Relaxed structures from a DFT study of XeF2 adsorbed on a free monolayer of MoS2

They can include metastable forms and reference structures, such as a clean host or a free molecule. Learned potentials proposed many of the starting structures, and made any amorphous part.

A slab (F2Mo16S32Xe), relaxed in r2SCAN+rVV10 with the first atom held:
51
Lattice="12.6927 0 0 -6.3464 10.9922 0 0 0 24" pbc="T T F"
S 1.587 0.916 5
S 4.76 0.915 5.002
S 7.935 0.916 5
S 11.107 0.915 5.001
S 0.001 3.664 5.001
S 3.174 3.663 5.002
S 6.347 3.665 5
S 9.521 3.664 5.001
S -1.585 6.411 5
S 1.588 6.411 5.001
S 4.761 6.412 5.002
S 7.933 6.412 5.001
S -3.172 9.161 5.002
S 0.001 9.16 5.001
S 3.175 9.16 5.001
S 6.348 9.161 5.002
Mo 0.001 1.832 6.555
Mo 3.171 1.832 6.557
Mo 6.349 1.832 6.554
Mo 9.521 1.832 6.557
Mo -1.585 4.58 6.557
Mo 1.588 4.58 6.557
Mo 4.761 4.58 6.557
Mo 7.934 4.58 6.556
Mo -3.172 7.327 6.554
Mo 0.002 7.326 6.555
Mo 3.174 7.328 6.557
Mo 6.348 7.329 6.557
Mo -4.76 10.078 6.557
Mo -1.585 10.076 6.558
Mo 1.589 10.076 6.555
Mo 4.761 10.076 6.557
S 1.585 0.918 8.113
S 4.761 0.92 8.109
S 7.934 0.915 8.112
S 11.108 0.916 8.112
S 0.001 3.663 8.112
S 3.173 3.663 8.113
S 6.348 3.663 8.111
S 9.521 3.664 8.112
S -1.585 6.412 8.112
S 1.588 6.412 8.112
S 4.761 6.412 8.112
S 7.935 6.412 8.111
S -3.175 9.158 8.109
S 0.006 9.157 8.109
S 3.175 9.16 8.112
S 6.347 9.161 8.113
F 3.078 0.063 10.882
Xe -1.594 10.09 11.401
F 0.076 9.127 11.91

A slab (F2Mo16S32Xe), relaxed in r2SCAN+rVV10 with the first atom held:
51
Lattice="12.6927 0 0 -6.3464 10.9922 0 0 0 24" pbc="T T F"
S 1.587 0.916 5
S 4.761 0.914 5.002
S 7.933 0.914 5.002
S 11.108 0.915 4.999
S 0.002 3.663 5.002
S 3.174 3.662 5.002
S 6.347 3.662 5.001
S 9.522 3.663 5
S -1.584 6.41 5.002
S 1.588 6.41 5.003
S 4.758 6.409 5
S 7.936 6.409 4.998
S -3.169 9.159 4.999
S 0.002 9.159 5.002
S 3.174 9.159 5.003
S 6.348 9.16 4.996
Mo 6.348 7.325 6.55
Mo 0 1.83 6.557
Mo 3.173 1.83 6.557
Mo 6.347 1.83 6.557
Mo 9.522 1.83 6.554
Mo -1.585 4.578 6.557
Mo 1.588 4.578 6.558
Mo 4.761 4.577 6.557
Mo 7.934 4.578 6.555
Mo -3.171 7.327 6.555
Mo 0.002 7.327 6.558
Mo 3.175 7.326 6.557
Mo -4.756 10.076 6.553
Mo -1.585 10.075 6.557
Mo 1.588 10.075 6.558
Mo 4.762 10.077 6.555
S 1.586 0.913 8.113
S 4.76 0.914 8.113
S 7.935 0.915 8.112
S 11.106 0.916 8.112
S 0.001 3.662 8.113
S 3.174 3.661 8.113
S 6.348 3.662 8.112
S 9.521 3.662 8.111
S -1.586 6.411 8.112
S 1.588 6.41 8.114
S 4.763 6.411 8.111
S 7.934 6.411 8.11
S -3.172 9.159 8.111
S 0.001 9.159 8.113
S 3.176 9.16 8.113
S 6.352 9.156 8.1
F 5.761 10.521 10.924
Xe 5.317 8.708 11.644
F 4.871 6.907 12.374
